Relaxed structures: P21/m Ir4Si5(001) on P4/nmm InBi(001)

6 cells of Ir4Si5(001) on 5 of InBi(001), with [010] along [110]; the film is strained by −2.7% and −4.7% in the plane and +2.3% along its normal. The learned potential PET-MAD placed the film on the substrate, for up to three pairs of terminations. DFT then relaxed up to 6 Å on each side of the interface, with the rest of the substrate held and the rest of the film rigid, and the same atoms of each slab alone.

The interface (30 Bi, 30 In, 48 Ir and 60 Si atoms), relaxed in r2SCAN+rVV10:
168
Lattice="4.8673 4.8673 0 -14.602 9.7347 0 0 0 40.32" pbc="T T F"
Bi 0.013 2.441 6.573
Bi -9.722 7.308 6.573
Bi -4.854 7.308 6.573
Bi 0.013 7.308 6.573
Bi -9.721 12.176 6.573
In 0.003 0.005 8.362
In -2.421 2.437 8.36
In -4.865 4.872 8.362
In 0.003 4.872 8.362
In -7.288 7.305 8.36
In -2.421 7.305 8.36
In -9.732 9.74 8.362
In -4.865 9.74 8.362
In -12.155 12.172 8.36
In -7.288 12.172 8.36
Bi -7.302 4.871 10.245
Bi -2.435 4.871 10.245
Bi 2.433 4.871 10.245
Bi -12.169 9.739 10.245
Bi -7.302 9.739 10.245
Bi 0 2.434 11.569
Bi -9.735 7.301 11.569
Bi -4.867 7.301 11.569
Bi 0 7.301 11.569
Bi -9.735 12.168 11.569
In 0 0 13.466
In -2.434 2.434 13.466
In 2.434 2.434 13.466
In -4.867 4.867 13.466
In 0 4.867 13.466
In -7.301 7.301 13.466
In -2.434 7.301 13.466
In -9.735 9.735 13.466
In -4.867 9.735 13.466
In -7.301 12.168 13.466
Bi -7.301 4.867 15.363
Bi -2.434 4.867 15.363
Bi 2.434 4.867 15.363
Bi -12.168 9.735 15.363
Bi -7.301 9.735 15.363
Bi -9.958 13.182 17.343
Bi -9.297 6.519 17.461
Bi -5.691 7.471 17.52
Bi 0.412 6.62 17.645
In -2.598 7.492 17.569
Bi -0.538 3.017 17.73
In -10.05 9.506 17.728
In -4.464 4.738 17.938
In -7.549 11.506 17.933
In -12.16 11.587 18.539
In -0.023 0.513 19.503
In -1.515 5.363 19.729
In -5.705 9.669 19.733
In -2.536 2.393 19.86
In -7.937 7.482 19.86
Bi -2.274 8.936 20.556
Bi -11.351 8.199 20.657
Bi 1.667 4.404 20.791
Bi -4.673 6.401 20.843
Bi -8.991 10.646 20.898
Si -0.654 7.248 21.978
Si -13.733 10.504 21.976
Si -4.765 11.287 22.023
Si -2.791 4.451 22.206
Si -6.955 8.617 22.192
Si -10.979 12.62 22.198
Ir -7.305 6.308 22.429
Ir -4.657 8.971 22.403
Ir -3.249 2.215 22.487
Ir -0.544 4.948 22.48
Ir -11.409 10.332 22.511
Ir -8.686 13.049 22.511
Ir 2.166 4.33 23.643
Ir -4.285 5.914 23.612
Ir -8.348 9.995 23.615
Ir -0.318 2.003 23.651
Ir -10.843 7.628 23.696
Ir -1.914 8.466 23.665
Si -4.421 3.586 24.026
Si 4.506 4.507 24
Si -1.947 6.111 24.003
Si -8.488 7.663 24.023
Si -6.007 10.147 24.018
Si -12.562 11.729 24.023
Si -2.636 1.841 24.745
Si -0.204 4.32 24.747
Si -6.699 5.926 24.728
Si -4.254 8.357 24.704
Si -8.328 12.44 24.745
Si -10.775 9.979 24.752
Si 0.394 1.268 25.763
Si 2.875 3.648 25.778
Si -3.606 5.267 25.777
Si -10.114 6.907 25.804
Si -1.218 7.75 25.78
Si -7.694 9.354 25.772
Ir -1.134 2.801 26.446
Ir -3.93 3.123 26.411
Ir 1.325 5.202 26.447
Ir -1.464 5.598 26.403
Ir -5.158 6.83 26.41
Ir -7.956 7.207 26.406
Ir -5.544 9.616 26.395
Ir -9.239 10.907 26.417
Ir -12.053 11.237 26.415
Ir -9.582 13.717 26.404
Ir -11.661 8.452 26.465
Ir -2.755 9.281 26.452
Si 1.025 3.074 27.553
Si -5.464 4.696 27.553
Si 3.459 5.508 27.553
Si -3.031 7.13 27.553
Si -9.521 8.752 27.553
Si -7.087 11.186 27.553
Si -2.172 3.82 28.334
Si 0.262 6.254 28.334
Si -6.228 7.876 28.334
Si -12.718 9.499 28.334
Si -3.794 10.31 28.334
Si -10.284 11.932 28.334
Ir -0.612 2.265 29.244
Ir 1.822 4.698 29.244
Ir -4.668 6.321 29.244
Ir -11.158 7.943 29.244
Ir -2.234 8.754 29.244
Ir -8.724 10.377 29.244
Ir -4.291 3.509 29.269
Ir -1.858 5.942 29.269
Ir -8.347 7.565 29.269
Ir -5.914 9.999 29.269
Ir -12.403 11.621 29.269
Ir -9.97 14.055 29.269
Si -2.742 1.962 30.236
Si -0.308 4.396 30.236
Si -6.798 6.018 30.236
Si -4.364 8.452 30.236
Si -10.854 10.074 30.236
Si -8.42 12.508 30.236
Si 0.516 1.133 31.048
Si 2.95 3.567 31.048
Si -3.54 5.189 31.048
Si -10.03 6.812 31.048
Si -1.106 7.623 31.048
Si -7.596 9.245 31.048
Ir -1.06 2.711 32.053
Ir -3.847 3.064 32.117
Ir 1.373 5.144 32.053
Ir -1.414 5.498 32.117
Ir -5.117 6.767 32.053
Ir -7.904 7.12 32.117
Ir -11.606 8.389 32.053
Ir -2.683 9.2 32.053
Ir -5.47 9.554 32.117
Ir -9.173 10.823 32.053
Ir -11.96 11.176 32.117
Ir -9.526 13.61 32.117
Si 1.083 3.003 32.811
Si -5.406 4.625 32.811
Si 3.517 5.436 32.811
Si -2.973 7.059 32.811
Si -9.463 8.681 32.811
Si -7.029 11.115 32.811
Si -2.218 3.864 33.783
Si 0.216 6.297 33.783
Si -6.274 7.92 33.783
Si -12.764 9.542 33.783
Si -3.84 10.354 33.783
Si -10.33 11.976 33.783

The strained slab of P21/m Ir4Si5(001) alone (48 Ir and 60 Si atoms), relaxed in r2SCAN+rVV10:
108
Lattice="4.8673 4.8673 0 -14.602 9.7347 0 0 0 25.6" pbc="T T F"
Si -0.745 7.293 6.906
Si -7.235 8.915 6.906
Si -13.725 10.538 6.906
Si -2.872 4.559 7.117
Si -4.494 11.049 7.117
Si -10.984 12.672 7.117
Ir -3.348 2.291 7.462
Ir -0.601 5.028 7.463
Ir -7.09 6.65 7.463
Ir -4.971 8.781 7.462
Ir -11.46 10.403 7.462
Ir -8.713 13.14 7.463
Ir 2.176 4.386 8.49
Ir -4.314 6.009 8.49
Ir -10.804 7.631 8.49
Ir -0.369 2.044 8.569
Ir -1.991 8.534 8.569
Ir -8.481 10.156 8.569
Si 1.993 2.078 8.89
Si -4.497 3.7 8.89
Si 4.485 4.55 8.897
Si -2.005 6.173 8.897
Si -8.495 7.795 8.897
Si -6.12 10.19 8.89
Si -2.688 1.896 9.641
Si -0.203 4.366 9.64
Si -6.693 5.989 9.64
Si -4.311 8.385 9.641
Si -10.8 10.008 9.641
Si -8.315 12.478 9.64
Si 2.816 3.737 10.639
Si -3.674 5.36 10.639
Si -10.164 6.982 10.639
Si 0.382 1.304 10.669
Si -1.241 7.794 10.669
Si -7.73 9.416 10.669
Ir -1.163 2.849 11.333
Ir -3.957 3.214 11.296
Ir -1.528 5.642 11.296
Ir -8.018 7.265 11.296
Ir -2.785 9.339 11.333
Ir -5.58 9.704 11.296
Ir -9.275 10.961 11.333
Ir -12.069 11.326 11.296
Ir -9.64 13.754 11.296
Ir 1.274 5.279 11.354
Ir -5.215 6.902 11.354
Ir -11.705 8.524 11.354
Si 0.98 3.142 12.446
Si -5.51 4.765 12.446
Si 3.413 5.576 12.446
Si -3.076 7.198 12.446
Si -9.566 8.821 12.446
Si -7.133 11.254 12.446
Si -2.217 3.889 13.227
Si 0.216 6.322 13.227
Si -6.274 7.945 13.227
Si -12.763 9.567 13.227
Si -3.84 10.378 13.227
Si -10.33 12.001 13.227
Ir -0.658 2.333 14.137
Ir 1.776 4.767 14.137
Ir -4.714 6.389 14.137
Ir -11.204 8.012 14.137
Ir -2.28 8.823 14.137
Ir -8.77 10.445 14.137
Ir -4.337 3.577 14.163
Ir -1.903 6.011 14.163
Ir -8.393 7.633 14.163
Ir -5.959 10.067 14.163
Ir -12.449 11.69 14.163
Ir -10.015 14.123 14.163
Si -2.787 2.031 15.129
Si -0.354 4.464 15.129
Si -6.843 6.087 15.129
Si -4.41 8.52 15.129
Si -10.899 10.143 15.129
Si -8.466 12.576 15.129
Si 0.47 1.202 15.942
Si 2.904 3.635 15.942
Si -3.586 5.258 15.942
Si -10.075 6.88 15.942
Si -1.152 7.691 15.942
Si -7.642 9.314 15.942
Ir -1.106 2.779 16.947
Ir 1.328 5.213 16.947
Ir -5.162 6.835 16.947
Ir -11.652 8.458 16.947
Ir -2.728 9.269 16.947
Ir -9.218 10.891 16.947
Ir -3.893 3.132 17.011
Ir -1.459 5.566 17.011
Ir -7.949 7.189 17.011
Ir -5.516 9.622 17.011
Ir -12.005 11.245 17.011
Ir -9.572 13.678 17.011
Si 1.038 3.071 17.704
Si -5.452 4.694 17.704
Si 3.471 5.505 17.704
Si -3.018 7.127 17.704
Si -9.508 8.75 17.704
Si -7.075 11.183 17.704
Si -2.263 3.932 18.676
Si 0.17 6.366 18.676
Si -6.319 7.988 18.676
Si -12.809 9.611 18.676
Si -3.886 10.422 18.676
Si -10.376 12.044 18.676

The interface (30 Bi, 30 In, 48 Ir and 60 Si atoms), relaxed in r2SCAN+rVV10:
168
Lattice="4.8673 4.8673 0 -14.602 9.7347 0 0 0 40.32" pbc="T T F"
Bi 0.013 2.441 6.632
Bi -9.722 7.308 6.632
Bi -4.854 7.308 6.632
Bi 0.013 7.308 6.632
Bi -9.721 12.176 6.632
In 0.003 0.005 8.422
In -2.421 2.437 8.419
In -4.865 4.872 8.422
In 0.003 4.872 8.422
In -7.288 7.305 8.419
In -2.421 7.305 8.419
In -9.732 9.74 8.422
In -4.865 9.74 8.422
In -12.155 12.172 8.419
In -7.288 12.172 8.419
Bi -7.302 4.871 10.304
Bi -2.435 4.871 10.304
Bi 2.433 4.871 10.304
Bi -12.169 9.739 10.304
Bi -7.302 9.739 10.304
Bi 0 2.434 11.628
Bi -9.735 7.301 11.628
Bi -4.867 7.301 11.628
Bi 0 7.301 11.628
Bi -9.735 12.168 11.628
In 0 0 13.525
In -2.434 2.434 13.525
In 2.434 2.434 13.525
In -4.867 4.867 13.525
In 0 4.867 13.525
In -7.301 7.301 13.525
In -2.434 7.301 13.525
In -9.735 9.735 13.525
In -4.867 9.735 13.525
In -7.301 12.168 13.525
Bi -7.301 4.867 15.423
Bi -2.434 4.867 15.423
Bi 2.434 4.867 15.423
Bi -12.168 9.735 15.423
Bi -7.301 9.735 15.423
Bi -9.665 7.844 16.899
Bi -9.619 12.502 16.995
Bi -4.702 7.481 17.113
Bi -0.278 2.824 17.451
Bi 0.26 6.485 17.761
In -5.269 4.522 17.961
In -12.274 11.355 18.146
In -7.465 6.572 18.354
In -7.032 11.607 18.462
In 4.308 4.993 18.827
In -2.527 6.373 18.875
In -9.658 9.982 18.939
In -5.713 9.252 19.346
In -0.522 4.127 20.052
In 2.025 5.99 20.173
Bi -12.671 8.919 20.328
Bi -2.912 9.086 20.332
Bi -3.604 4.24 21.102
Bi -11.569 12.473 21.186
Bi -7.676 8.125 21.291
Si -9.459 10.283 21.609
Ir -8.941 12.411 22.63
Ir -1.009 4.06 22.688
Ir -7.433 5.587 22.736
Ir -11.533 9.764 22.733
Si -0.732 1.651 22.81
Si -5.037 5.916 22.84
Ir 1.74 6.715 22.754
Ir -4.723 8.283 22.773
Si 1.453 4.292 22.871
Si -6.493 12.208 22.893
Si -2.334 8.062 23.029
Si -0.651 6.427 23.458
Si -4.88 10.595 23.533
Si -13.796 9.812 23.631
Si -7.036 8.012 23.898
Si -11.083 11.916 23.854
Si -3.063 3.953 23.983
Si -8.206 11.361 24.564
Si -0.057 3.322 24.699
Si -6.515 4.96 24.746
Si -10.406 8.936 24.685
Si 2.498 5.719 24.756
Si -4.003 7.356 24.784
Ir 2.119 3.529 25.299
Ir -4.377 5.215 25.433
Ir -6.064 11.632 25.402
Ir -0.245 1.21 25.491
Ir -1.457 4.981 25.482
Ir -8.16 6.422 25.459
Ir 0.847 7.185 25.514
Ir -1.842 7.685 25.452
Ir -5.465 8.975 25.533
Ir -8.26 9.287 25.494
Ir -12.075 10.431 25.51
Ir -9.627 13.016 25.466
Si -1.854 2.77 26.517
Si 0.667 5.079 26.54
Si -5.942 6.82 26.519
Si -12.342 8.314 26.491
Si -9.929 10.827 26.503
Si -3.373 9.178 26.56
Si 1.467 1.861 27.339
Si 3.899 4.312 27.333
Si -9.111 7.552 27.329
Si -5.022 3.493 27.358
Si -2.594 5.936 27.351
Si -6.646 9.988 27.367
Ir -0.67 1.569 28.285
Ir 1.764 4.002 28.285
Ir -1.047 4.383 28.299
Ir -4.726 5.625 28.285
Ir -7.537 6.005 28.299
Ir 1.386 6.816 28.299
Ir -2.293 8.059 28.285
Ir -5.103 8.439 28.299
Ir -8.782 9.681 28.285
Ir -11.593 10.061 28.299
Ir -6.349 12.115 28.285
Ir -9.159 12.495 28.299
Si -3.179 4.081 29.237
Si -0.745 6.514 29.237
Si -7.235 8.137 29.237
Si -13.725 9.759 29.237
Si -4.802 10.57 29.237
Si -11.291 12.193 29.237
Si 0.111 3.224 30.062
Si -6.379 4.847 30.062
Si 2.544 5.658 30.062
Si -3.946 7.28 30.062
Si -10.435 8.903 30.062
Si -8.002 11.336 30.062
Ir -0.199 1.101 31.087
Ir 2.235 3.534 31.087
Ir -1.482 4.818 31.089
Ir -4.255 5.157 31.087
Ir -7.972 6.441 31.089
Ir 0.952 7.252 31.089
Ir -1.821 7.59 31.087
Ir -5.538 8.874 31.089
Ir -8.311 9.213 31.087
Ir -12.028 10.497 31.089
Ir -5.878 11.646 31.087
Ir -9.594 12.93 31.089
Si -1.776 2.68 31.776
Si 0.658 5.114 31.776
Si -5.832 6.736 31.776
Si -12.322 8.359 31.776
Si -3.398 9.17 31.776
Si -9.888 10.793 31.776
Si 1.42 1.921 32.988
Si -5.07 3.543 32.988
Si 3.853 4.354 32.988
Si -2.636 5.977 32.988
Si -9.126 7.599 32.988
Si -6.692 10.033 32.988
Ir -1.012 1.919 33.725
Si -0.967 4.309 33.689
Ir 1.421 4.353 33.725
Si -7.457 5.931 33.689
Ir -5.068 5.976 33.725
Si 1.467 6.742 33.689
Si -5.023 8.365 33.689
Ir -2.635 8.409 33.725
Si -11.513 9.987 33.689
Ir -9.124 10.032 33.725
Si -9.079 12.421 33.689
Ir -6.691 12.465 33.725

The strained slab of P21/m Ir4Si5(001) alone (48 Ir and 60 Si atoms), relaxed in r2SCAN+rVV10:
108
Lattice="4.8673 4.8673 0 -14.602 9.7347 0 0 0 25.6" pbc="T T F"
Si -9.886 10.807 6.899
Si -0.816 1.781 7.305
Ir -0.964 4.057 7.821
Ir -7.356 5.611 7.842
Si -2.26 8.073 7.831
Ir -8.878 12.6 7.827
Si -4.953 5.849 7.858
Ir 1.8 6.709 7.863
Ir -4.635 8.209 7.899
Ir -11.608 9.755 7.882
Si -6.481 12.248 7.886
Si 1.413 4.372 7.958
Si -13.903 10.034 8.448
Si -4.84 10.566 8.517
Si -3.271 4.158 8.581
Si -0.61 6.454 8.639
Si -11.204 12.104 8.603
Si -6.995 7.96 8.826
Si -8.181 11.356 9.595
Si -0.073 3.256 9.723
Si -10.35 8.962 9.694
Si -6.518 4.942 9.778
Si 2.628 5.76 9.775
Si -3.887 7.319 9.844
Ir 2.094 3.594 10.324
Ir -6.042 11.665 10.408
Ir -1.63 4.809 10.509
Ir -4.401 5.196 10.486
Ir -8.166 6.413 10.511
Ir 1.067 7.339 10.543
Ir -1.696 7.647 10.518
Ir -8.175 9.25 10.483
Ir -11.89 10.592 10.547
Ir -9.738 12.893 10.521
Ir -0.074 1.124 10.554
Ir -5.404 8.973 10.555
Si -12.385 8.424 11.432
Si 0.598 5.178 11.472
Si -5.918 6.822 11.51
Si -1.74 2.701 11.604
Si -3.344 9.174 11.6
Si -9.834 10.797 11.566
Si 1.529 1.892 12.377
Si -4.972 3.506 12.393
Si 3.911 4.302 12.371
Si -2.578 5.931 12.378
Si -9.082 7.563 12.363
Si -6.601 10.007 12.369
Ir -0.637 1.58 13.31
Ir 1.797 4.014 13.31
Ir -1.014 4.394 13.323
Ir -4.693 5.636 13.31
Ir -7.504 6.017 13.323
Ir 1.42 6.828 13.323
Ir -2.259 8.07 13.31
Ir -5.07 8.45 13.323
Ir -8.749 9.693 13.31
Ir -11.56 10.073 13.323
Ir -6.315 12.126 13.31
Ir -9.126 12.507 13.323
Si -3.145 4.092 14.262
Si -0.712 6.526 14.262
Si -7.202 8.148 14.262
Si -13.691 9.771 14.262
Si -4.768 10.582 14.262
Si -11.258 12.205 14.262
Si 0.144 3.236 15.087
Si -6.346 4.858 15.087
Si 2.578 5.67 15.087
Si -3.912 7.292 15.087
Si -10.402 8.914 15.087
Si -7.968 11.348 15.087
Ir -0.165 1.112 16.112
Ir 2.268 3.546 16.112
Ir -1.448 4.83 16.114
Ir -4.221 5.168 16.112
Ir -7.938 6.452 16.114
Ir 0.985 7.263 16.114
Ir -1.788 7.602 16.112
Ir -5.504 8.886 16.114
Ir -8.278 9.225 16.112
Ir -11.994 10.508 16.114
Ir -5.844 11.658 16.112
Ir -9.56 12.942 16.114
Si -1.742 2.692 16.801
Si 0.692 5.126 16.801
Si -5.798 6.748 16.801
Si -12.288 8.371 16.801
Si -3.364 9.182 16.801
Si -9.854 10.804 16.801
Si 1.453 1.932 18.013
Si -5.036 3.555 18.013
Si 3.887 4.366 18.013
Si -2.603 5.988 18.013
Si -9.092 7.611 18.013
Si -6.659 10.044 18.013
Ir -0.979 1.931 18.75
Si -0.933 4.321 18.714
Ir 1.455 4.365 18.75
Si -7.423 5.943 18.714
Ir -5.035 5.987 18.75
Si 1.5 6.754 18.714
Si -4.989 8.377 18.714
Ir -2.601 8.421 18.75
Si -11.479 9.999 18.714
Ir -9.091 10.043 18.75
Si -9.046 12.433 18.714
Ir -6.657 12.477 18.75

The interface (30 Bi, 30 In, 48 Ir and 60 Si atoms), relaxed in r2SCAN+rVV10:
168
Lattice="4.8673 4.8673 0 -14.602 9.7347 0 0 0 40.96" pbc="T T F"
Bi 0.013 2.441 6.732
Bi -9.722 7.308 6.732
Bi -4.854 7.308 6.732
Bi 0.013 7.308 6.732
Bi -9.721 12.176 6.732
In 0.003 0.005 8.521
In -2.421 2.437 8.518
In -4.865 4.872 8.521
In 0.003 4.872 8.521
In -7.288 7.305 8.518
In -2.421 7.305 8.518
In -9.732 9.74 8.521
In -4.865 9.74 8.521
In -12.155 12.172 8.518
In -7.288 12.172 8.518
Bi -7.302 4.871 10.404
Bi -2.435 4.871 10.404
Bi 2.433 4.871 10.404
Bi -12.169 9.739 10.404
Bi -7.302 9.739 10.404
Bi 0 2.434 11.728
Bi -9.735 7.301 11.728
Bi -4.867 7.301 11.728
Bi 0 7.301 11.728
Bi -9.735 12.168 11.728
In 0 0 13.625
In -2.434 2.434 13.625
In 2.434 2.434 13.625
In -4.867 4.867 13.625
In 0 4.867 13.625
In -7.301 7.301 13.625
In -2.434 7.301 13.625
In -9.735 9.735 13.625
In -4.867 9.735 13.625
In -7.301 12.168 13.625
Bi -7.301 4.867 15.522
Bi -2.434 4.867 15.522
Bi 2.434 4.867 15.522
Bi -12.168 9.735 15.522
Bi -7.301 9.735 15.522
Bi 0.135 2.463 16.734
Bi -9.741 7.23 16.818
Bi -9.765 12.164 16.805
Bi -0.116 7.293 16.882
Bi -4.886 7.243 17.055
In -2.375 2.202 18.491
In 0.11 4.825 18.709
In -7.438 7.749 18.746
In -14.52 9.746 18.657
In -9.866 9.743 18.68
In -7.325 12.234 18.681
In 2.459 2.463 18.771
In -4.643 4.736 18.78
In -5.049 9.827 18.868
In -2.389 7.215 18.957
Bi -7.218 5.151 20.448
Bi -2.241 4.551 20.648
Bi -12.208 9.77 20.7
Bi 2.569 4.812 20.825
Bi -7.523 10.079 20.924
Si -1.869 2.241 22.633
Si -9.951 10.297 22.625
Si -3.319 8.783 22.685
Si -5.9 5.983 22.789
Si -7.41 12.527 22.798
Si 0.771 4.417 22.927
Si -2.683 5.461 23.298
Si 3.772 3.902 23.43
Si -9.197 7.109 23.516
Si -6.678 9.367 23.622
Si -13.129 10.96 23.66
Si -0.161 7.74 23.789
Ir -4.197 7.06 24.065
Ir -0.183 2.731 24.29
Ir -10.668 8.695 24.272
Ir -2.897 3.437 24.419
Ir 2.329 5.509 24.392
Ir -0.629 5.571 24.42
Ir -7.084 7.209 24.426
Ir -1.766 9.277 24.45
Ir -4.541 9.88 24.376
Ir -8.31 10.895 24.388
Ir -11.011 11.547 24.367
Ir -8.714 13.672 24.437
Si 1.956 3.268 25.358
Si -4.499 4.905 25.384
Si -2.141 7.172 25.428
Si -6.178 11.344 25.371
Si -0.431 0.694 25.475
Si -8.549 8.829 25.456
Si -5.275 8.015 26.067
Si -1.249 3.958 26.232
Si -11.787 9.659 26.156
Si -7.791 5.634 26.305
Si 1.156 6.452 26.265
Si -9.405 12.115 26.294
Ir -3.781 6.479 27.142
Ir 0.291 2.479 27.171
Ir -3.384 3.703 27.217
Ir 2.7 4.849 27.204
Ir -0.975 6.104 27.216
Ir -7.365 7.809 27.225
Ir -10.251 8.078 27.157
Ir -1.365 8.952 27.223
Ir -13.881 9.414 27.243
Ir -5.098 10.094 27.183
Ir -7.859 10.59 27.211
Ir -11.559 11.744 27.189
Si -1.836 2.131 28.129
Si -5.893 6.195 28.148
Si -3.49 8.614 28.128
Si -9.978 10.232 28.129
Si 0.581 4.577 28.158
Si -7.51 12.688 28.153
Si -2.626 5.352 28.945
Si -9.115 6.975 28.945
Si -0.192 7.786 28.945
Si -6.682 9.408 28.945
Si -13.171 11.031 28.945
Si -10.738 13.464 28.945
Ir -2.925 3.22 30.025
Ir -0.492 5.654 30.025
Ir -6.982 7.277 30.025
Ir -4.548 9.71 30.025
Ir -11.038 11.333 30.025
Ir -8.604 13.766 30.025
Ir -0.14 2.869 30.058
Ir -6.63 4.492 30.058
Ir 2.294 5.303 30.058
Ir -4.196 6.925 30.058
Ir -10.686 8.548 30.058
Ir -8.252 10.981 30.058
Si -0.417 0.715 30.7
Si 2.016 3.149 30.7
Si -4.474 4.771 30.7
Si -2.04 7.205 30.7
Si -8.53 8.827 30.7
Si -6.096 11.261 30.7
Si -1.409 4.141 31.724
Si -7.899 5.763 31.724
Si 1.025 6.574 31.724
Si -5.465 8.197 31.724
Si -11.955 9.819 31.724
Si -9.521 12.253 31.724
Si 0.386 2.346 32.461
Si 2.82 4.779 32.461
Si -3.67 6.402 32.461
Si -10.16 8.024 32.461
Si -1.236 8.835 32.461
Si -7.726 10.458 32.461
Ir -3.767 4.067 32.827
Ir -1.333 6.501 32.827
Ir -7.823 8.123 32.827
Ir -14.313 9.746 32.827
Ir -5.389 10.557 32.827
Ir -11.879 12.179 32.827
Ir -0.877 3.611 33.913
Ir -7.367 5.234 33.913
Ir 1.557 6.045 33.913
Ir -4.933 7.667 33.913
Ir -11.423 9.29 33.913
Ir -8.989 11.723 33.913
Si -1.031 1.332 34.351
Si 1.402 3.766 34.351
Si -5.087 5.388 34.351
Si -2.654 7.822 34.351
Si -9.143 9.444 34.351
Si -6.71 11.878 34.351

The strained slab of P21/m Ir4Si5(001) alone (48 Ir and 60 Si atoms), relaxed in r2SCAN+rVV10:
108
Lattice="4.8673 4.8673 0 -14.602 9.7347 0 0 0 25.6" pbc="T T F"
Si -1.987 2.149 6.795
Si -3.61 8.638 6.795
Si -10.1 10.261 6.795
Si 0.832 4.339 7.309
Si -5.658 5.961 7.309
Si -7.28 12.451 7.309
Si -0.303 7.768 7.889
Si -6.792 9.391 7.889
Si -13.282 11.013 7.889
Si -2.582 5.345 8.029
Si -9.071 6.967 8.029
Si -10.694 13.457 8.029
Ir -0.346 2.726 8.542
Ir -1.968 9.216 8.542
Ir -8.458 10.838 8.542
Ir -3.088 3.235 8.693
Ir 2.429 5.401 8.651
Ir -4.061 7.023 8.651
Ir -10.551 8.646 8.651
Ir -4.711 9.725 8.693
Ir -11.201 11.347 8.693
Ir -0.435 5.654 8.8
Ir -6.925 7.276 8.8
Ir -8.548 13.766 8.8
Si 1.918 3.202 9.693
Si -4.571 4.825 9.693
Si -6.194 11.314 9.693
Si -0.404 0.706 9.837
Si -2.026 7.195 9.837
Si -8.516 8.818 9.837
Si -1.222 3.905 10.485
Si -7.712 5.528 10.485
Si -9.334 12.017 10.484
Si 1.183 6.417 10.598
Si -5.306 8.039 10.598
Si -11.796 9.662 10.598
Ir 0.385 2.427 11.491
Ir -3.302 3.688 11.512
Ir 2.687 4.832 11.528
Ir -3.803 6.455 11.528
Ir -10.293 8.077 11.528
Ir -1.238 8.917 11.491
Ir -4.925 10.178 11.512
Ir -7.728 10.539 11.491
Ir -11.414 11.8 11.512
Ir -0.987 6.029 11.573
Ir -7.477 7.651 11.573
Ir -9.1 14.141 11.573
Si -1.79 2.101 12.451
Si 0.597 4.537 12.499
Si -5.892 6.159 12.499
Si -3.413 8.591 12.451
Si -9.903 10.213 12.451
Si -7.515 12.649 12.499
Si -2.607 5.311 13.277
Si -9.096 6.933 13.277
Si -0.173 7.744 13.277
Si -6.663 9.367 13.277
Si -13.152 10.989 13.277
Si -10.719 13.423 13.277
Ir -0.121 2.828 14.391
Ir -2.906 3.179 14.358
Ir -6.611 4.45 14.391
Ir 2.313 5.261 14.391
Ir -0.473 5.613 14.358
Ir -4.177 6.884 14.391
Ir -6.963 7.235 14.358
Ir -10.667 8.506 14.391
Ir -4.529 9.669 14.358
Ir -8.233 10.94 14.391
Ir -11.019 11.291 14.358
Ir -8.585 13.725 14.358
Si -0.399 0.674 15.032
Si 2.035 3.107 15.032
Si -4.455 4.73 15.032
Si -2.021 7.163 15.032
Si -8.511 8.786 15.032
Si -6.077 11.22 15.032
Si -1.39 4.099 16.057
Si -7.88 5.721 16.057
Si 1.044 6.533 16.057
Si -5.446 8.155 16.057
Si -11.936 9.777 16.057
Si -9.502 12.211 16.057
Si 0.405 2.304 16.793
Si 2.839 4.738 16.793
Si -3.651 6.36 16.793
Si -10.141 7.983 16.793
Si -1.217 8.794 16.793
Si -7.707 10.416 16.793
Ir -3.748 4.026 17.16
Ir -1.314 6.459 17.16
Ir -7.804 8.082 17.16
Ir -14.294 9.704 17.16
Ir -5.37 10.515 17.16
Ir -11.86 12.138 17.16
Ir -0.858 3.57 18.246
Ir -7.348 5.192 18.246
Ir 1.576 6.003 18.246
Ir -4.914 7.626 18.246
Ir -11.404 9.248 18.246
Ir -8.97 11.682 18.246
Si -1.012 1.29 18.683
Si 1.421 3.724 18.683
Si -5.068 5.347 18.683
Si -2.635 7.78 18.683
Si -9.124 9.403 18.683
Si -6.691 11.836 18.683
